Relaxed structures: MoTeS on WSi2N4

In the stack, the two sheets are strained by up to about 3% to share a cell.

The stack (Mo3N16S3Si8Te3W4), relaxed in r2SCAN+rVV10:
37
Lattice="5.7994 0 0 -2.8997 5.0225 0 0 0 27.6775" pbc="T T F"
N 1.45 0.837 7
N 4.349 0.837 7
N 0 3.348 7
N 2.9 3.348 7
Si 0 1.674 7.494
Si 2.9 1.674 7.494
Si -1.45 4.185 7.494
Si 1.45 4.185 7.494
N 0 1.674 9.228
N 2.9 1.674 9.228
N -1.45 4.185 9.228
N 1.45 4.185 9.228
W 0 0 10.484
W 2.9 0 10.484
W -1.45 2.511 10.484
W 1.45 2.511 10.484
N 0 1.674 11.742
N 2.9 1.674 11.741
N -1.45 4.186 11.741
N 1.45 4.185 11.741
Si 0 1.674 13.48
Si 2.9 1.674 13.479
Si -1.45 4.185 13.479
Si 1.45 4.185 13.479
N 1.449 0.838 13.966
N 4.349 0.836 13.967
N 0 3.349 13.967
N 2.901 3.348 13.964
S 2.245 0.169 17.317
S -0.655 1.845 17.317
S 2.242 3.519 17.319
Mo 0.31 0.17 18.787
Mo 3.21 1.844 18.786
Mo 0.31 3.518 18.788
Te 2.243 0.17 20.679
Te -0.657 1.844 20.679
Te 2.243 3.518 20.679
